Relaxed crystal structures

Co2Sn3Te3 (R-3), relaxed in r2SCAN:
{"group": "R-3", "cell": {"a": 12.966, "c": 7.915}, "sites": [["Co", "3b", 0, 0, 0.5], ["Co", "9d", 0.5, 0, 0.5], ["Sn", "18f", 0.1595, 1.0028, 0.3262], ["Te", "18f", 0.0612, 0.7842, 0.1196]]}

ThCoBi (F-43m), relaxed in r2SCAN:
{"group": "F-43m", "cell": {"a": 6.599}, "sites": [["Th", "4a", 0, 0, 0], ["Co", "4c", 0.25, 0.25, 0.25], ["Bi", "4b", 0.5, 0.5, 0.5]]}

Co3ZnTlSb12 (R-3), relaxed in r2SCAN:
{"group": "R-3", "cell": {"a": 13.221, "c": 7.954}, "sites": [["Tl", "3a", 0, 0, 0], ["Zn", "3b", 0, 0, 0.5], ["Co", "9d", 0.5, 0, 0.5], ["Sb", "18f", 0.1765, 0.9935, 0.3229], ["Sb", "18f", 0.0587, 0.7818, 0.1178]]}

TlCoTe2 (P-3m1), relaxed in r2SCAN:
{"group": "P-3m1", "cell": {"a": 3.908, "c": 7.775}, "sites": [["Co", "1a", 0, 0, 0], ["Tl", "1b", 0, 0, 0.5], ["Te", "2d", "1/3", "2/3", 0.164]]}

RbCoTe2 (P-3m1), relaxed in r2SCAN:
{"group": "P-3m1", "cell": {"a": 3.964, "c": 8.172}, "sites": [["Co", "1a", 0, 0, 0], ["Rb", "1b", 0, 0, 0.5], ["Te", "2d", "1/3", "2/3", 0.1563]]}

Rb2Co2PtTe6 (P-31m), relaxed in r2SCAN:
{"group": "P-31m", "cell": {"a": 6.819, "c": 8.457}, "sites": [["Pt", "1a", 0, 0, 0], ["Co", "2c", "1/3", "2/3", 0], ["Rb", "2d", "1/3", "2/3", 0.5], ["Te", "6k", 0.3437, 0, 0.1562]]}

Co2OsGe4 (I41/a), relaxed in r2SCAN:
{"group": "I4_1/a", "origin": 2, "cell": {"a": 5.45, "c": 13.49}, "sites": [["Co", "8e", 0, 0.25, 0.4408], ["Os", "4a", 0, 0.25, 0.125], ["Ge", "16f", 0.1502, 0.0379, 0.2997]]}

Co2OsGe4 (I4122), relaxed in r2SCAN:
{"group": "I4_122", "cell": {"a": 5.445, "c": 14.023}, "sites": [["Os", "4a", 0, 0, 0], ["Co", "8c", 0, 0, 0.3545], ["Ge", "8d", 0.3244, 0.3244, 0], ["Ge", "8f", 0.8419, 0.25, 0.125]]}

Na2Co2PtTe6 (P-31m), relaxed in r2SCAN:
{"group": "P-31m", "cell": {"a": 6.779, "c": 7.349}, "sites": [["Pt", "1a", 0, 0, 0], ["Co", "2c", "1/3", "2/3", 0], ["Na", "2d", "1/3", "2/3", 0.5], ["Te", "6k", 0.3441, 0, 0.1812]]}

Cs2Co2PtTe6 (P21/c), relaxed in r2SCAN:
{"group": "P2_1/c", "cell": {"a": 9.202, "b": 11.752, "c": 6.85, "beta": 106.62}, "sites": [["Pt", "2a", 0, 0, 0], ["Co", "4e", 0.0127, 0.3333, 0.0116], ["Cs", "4e", 0.5068, 0.3598, 0.2077], ["Te", "4e", 0.1486, -0.0052, 0.4021], ["Te", "4e", 0.1628, 0.1693, 0.9009], ["Te", "4e", 0.1379, 0.8248, 0.8675]]}

Cs2Co2PtTe6 (P21/c), relaxed in PBEsol:
{"group": "P2_1/c", "cell": {"a": 9.002, "b": 11.651, "c": 6.802, "beta": 107.45}, "sites": [["Pt", "2a", 0, 0, 0], ["Co", "4e", 0.018, 0.3333, 0.0149], ["Cs", "4e", 0.5088, 0.3609, 0.2116], ["Te", "4e", 0.1483, -0.0072, 0.4068], ["Te", "4e", 0.1666, 0.1697, 0.9046], ["Te", "4e", 0.1331, 0.8224, 0.8638]]}

Co2OsSi4 (I41/a), relaxed in r2SCAN:
{"group": "I4_1/a", "origin": 2, "cell": {"a": 5.247, "c": 13.094}, "sites": [["Co", "8e", 0, 0.25, 0.4412], ["Os", "4a", 0, 0.25, 0.125], ["Si", "16f", 0.1452, 0.0454, 0.2975]]}
